Relaxed point defects in Sr5Zn6As8 (C2/m)

Each is one defect in a periodic cell, named by the atoms that it adds and removes. Nearby atoms may have rearranged, and its site needn't be the most stable one. Unless it was free, the lattice is the bulk crystal's, which may come from another functional.

One Zn vacancy (As40Sr25Zn29), relaxed in r2SCAN:
94
Lattice="-0.6402 0 12.887 8.1552 -10.6508 0.0165 0 21.3017 0" pbc="T T T"
Sr 6.017 -6.353 0.505
Sr 6.017 6.353 0.505
Sr 6.025 10.651 0.487
Sr 6.07 -2.031 0.644
Sr 6.07 2.031 0.644
As 0.365 10.651 1.064
As 0.273 2.16 1.198
As 0.302 6.413 1.185
As 0.302 14.889 1.185
As 0.273 19.142 1.198
As 4.09 0 1.92
As 4.224 -4.243 2
As 4.224 4.243 2
As 4.212 8.52 1.981
As 4.212 12.781 1.981
Zn 6.493 -8.528 3.055
Zn 6.493 8.528 3.055
Zn 6.463 -4.28 3.158
Zn 6.463 4.28 3.158
Sr 1.404 0 3.262
Sr 1.43 4.244 3.275
Sr 1.373 8.543 3.258
Sr 1.373 12.759 3.258
Sr 1.43 17.058 3.275
Zn 4.305 -1.983 3.393
Zn 4.305 1.983 3.393
Zn 4.205 6.38 3.359
Zn 4.21 10.651 3.372
Zn 4.205 14.921 3.359
As 6.684 -6.436 4.446
As 6.667 -2.16 4.41
As 6.667 2.16 4.41
As 6.684 6.436 4.446
As 6.666 10.651 4.434
As 2.535 6.391 5.239
As 2.53 10.651 5.243
As 2.535 14.911 5.239
As 2.549 -2.123 5.253
As 2.549 2.123 5.253
Zn 4.899 -6.402 6.25
Zn 4.949 -2.172 6.222
Zn 4.949 2.172 6.222
Zn 4.899 6.402 6.25
Zn 4.894 10.651 6.248
Sr 7.814 -4.266 6.44
Sr 7.779 0 6.372
Sr -0.305 2.119 6.449
Sr 7.814 4.266 6.44
Sr -0.305 19.183 6.449
Zn 2.614 0 6.65
Zn 2.612 4.246 6.645
Zn 2.6 8.515 6.632
Zn 2.6 12.787 6.632
Zn 2.612 17.056 6.645
As 4.97 0 7.641
As 4.968 -4.278 7.669
As 4.968 4.278 7.669
As 4.98 8.525 7.65
As 4.98 12.777 7.65
As 0.835 8.521 8.438
As 0.835 12.78 8.438
As 0.84 0 8.484
As 0.837 4.26 8.47
As 0.837 17.041 8.47
Zn 3.296 -4.251 9.537
Zn 3.302 0 9.535
Zn 3.296 4.251 9.537
Zn 3.286 8.521 9.502
Zn 3.286 12.78 9.502
Sr 6.102 -6.389 9.634
Sr 6.087 -2.126 9.625
Sr 6.087 2.126 9.625
Sr 6.102 6.389 9.634
Sr 6.109 10.651 9.636
Zn 1.003 6.395 9.839
Zn 1.005 10.651 9.811
Zn 1.003 14.907 9.839
Zn 1.011 2.132 9.863
Zn 1.011 19.17 9.863
As 3.3 -2.128 10.943
As 3.3 2.128 10.943
As 3.296 6.392 10.913
As 3.307 10.651 10.896
As 3.296 14.91 10.913
As 7.279 0 11.636
As 7.196 -8.495 11.705
As 7.221 -4.221 11.71
As 7.221 4.221 11.71
As 7.196 8.495 11.705
Sr 1.459 0 12.43
Sr 1.509 4.264 12.43
Sr 1.536 8.527 12.395
Sr 1.536 12.775 12.395
Sr 1.509 17.037 12.43
